Relaxed structures: P-3m1 MgCl2(0001) on F-43m GaAs(110)

10 cells of MgCl2(0001) on 5 of GaAs(110), with [14-50] along [1-11]; the film is strained by +4.6% and −4.7% in the plane and +0.3% along its normal. The learned potential PET-MAD placed the film on the substrate, for up to three pairs of terminations. DFT then relaxed up to 6 Å on each side of the interface, with the rest of the substrate held and the rest of the film rigid, and the same atoms of each slab alone.

The strained slab of P-3m1 MgCl2(0001) alone (80 Cl and 40 Mg atoms), relaxed in r2SCAN+rVV10:
120
Lattice="-7.9899 5.6497 0 -3.9949 -11.2994 0 0 0 33.6" pbc="T T F"
Cl -6.367 -8.05 6.647
Cl -9.963 -6.92 6.649
Cl -3.57 -5.79 6.649
Cl -7.168 -4.66 6.649
Cl -10.761 -3.53 6.648
Cl -4.37 -2.4 6.647
Cl -7.965 -1.27 6.648
Cl -1.573 -0.141 6.647
Cl -5.168 0.99 6.649
Cl -8.766 2.119 6.648
Mg -4.244 -7.69 8.028
Mg -7.839 -6.56 8.028
Mg -11.435 -5.429 8.028
Mg -5.043 -4.3 8.028
Mg -8.639 -3.169 8.027
Mg -2.247 -2.039 8.028
Mg -5.841 -0.91 8.028
Mg -9.437 0.22 8.029
Mg -3.044 1.349 8.027
Mg -6.641 2.48 8.028
Cl -4.918 -9.594 9.397
Cl -5.717 -6.204 9.398
Cl -9.312 -5.073 9.397
Cl -2.921 -3.944 9.397
Cl -6.517 -2.814 9.396
Cl -10.111 -1.684 9.397
Cl -3.719 -0.553 9.398
Cl -7.314 0.575 9.398
Cl -4.517 2.834 9.395
Cl -8.114 3.967 9.398
Cl -4.155 -7.613 12.53
Cl -7.751 -6.484 12.53
Cl -11.346 -5.353 12.53
Cl -4.954 -4.224 12.53
Cl -8.55 -3.094 12.53
Cl -2.158 -1.964 12.53
Cl -5.753 -0.834 12.53
Cl -9.349 0.296 12.53
Cl -2.957 1.426 12.53
Cl -6.552 2.556 12.53
Mg -4.827 -9.512 13.901
Mg -5.626 -6.123 13.901
Mg -9.222 -4.993 13.901
Mg -2.83 -3.863 13.901
Mg -6.425 -2.733 13.901
Mg -10.021 -1.603 13.901
Mg -3.629 -0.473 13.901
Mg -7.224 0.657 13.901
Mg -4.428 2.917 13.901
Mg -8.023 4.047 13.901
Cl -6.296 -8.021 15.273
Cl -9.892 -6.89 15.273
Cl -3.5 -5.761 15.273
Cl -7.095 -4.631 15.273
Cl -10.691 -3.501 15.273
Cl -4.299 -2.371 15.273
Cl -7.894 -1.241 15.273
Cl -1.502 -0.111 15.273
Cl -5.098 1.019 15.273
Cl -8.693 2.149 15.273
Cl -4.155 -7.613 18.392
Cl -7.751 -6.484 18.392
Cl -11.346 -5.353 18.392
Cl -4.954 -4.224 18.392
Cl -8.55 -3.094 18.392
Cl -2.158 -1.964 18.392
Cl -5.753 -0.834 18.392
Cl -9.349 0.296 18.392
Cl -2.957 1.426 18.392
Cl -6.552 2.556 18.392
Mg -4.827 -9.512 19.764
Mg -5.626 -6.123 19.764
Mg -9.222 -4.993 19.764
Mg -2.83 -3.863 19.764
Mg -6.425 -2.733 19.764
Mg -10.021 -1.603 19.764
Mg -3.629 -0.473 19.764
Mg -7.224 0.657 19.764
Mg -4.428 2.917 19.764
Mg -8.023 4.047 19.764
Cl -6.296 -8.021 21.135
Cl -9.892 -6.89 21.135
Cl -3.5 -5.761 21.135
Cl -7.095 -4.631 21.135
Cl -10.691 -3.501 21.135
Cl -4.299 -2.371 21.135
Cl -7.894 -1.241 21.135
Cl -1.502 -0.111 21.135
Cl -5.098 1.019 21.135
Cl -8.693 2.149 21.135
Cl -4.232 -7.738 24.209
Cl -7.827 -6.608 24.209
Cl -11.423 -5.478 24.209
Cl -5.031 -4.348 24.209
Cl -8.626 -3.219 24.209
Cl -2.234 -2.089 24.209
Cl -5.83 -0.959 24.209
Cl -9.425 0.171 24.209
Cl -3.033 1.301 24.209
Cl -6.629 2.431 24.209
Mg -4.905 -9.643 25.575
Mg -5.705 -6.253 25.575
Mg -9.3 -5.123 25.575
Mg -2.908 -3.993 25.575
Mg -6.503 -2.863 25.575
Mg -10.099 -1.733 25.575
Mg -3.707 -0.604 25.575
Mg -7.303 0.526 25.575
Mg -4.506 2.786 25.575
Mg -8.101 3.916 25.575
Cl -6.378 -8.153 26.953
Cl -9.974 -7.023 26.953
Cl -3.582 -5.893 26.953
Cl -7.177 -4.763 26.953
Cl -10.773 -3.633 26.953
Cl -4.381 -2.503 26.953
Cl -7.976 -1.373 26.953
Cl -1.584 -0.243 26.953
Cl -5.18 0.887 26.953
Cl -8.775 2.017 26.953
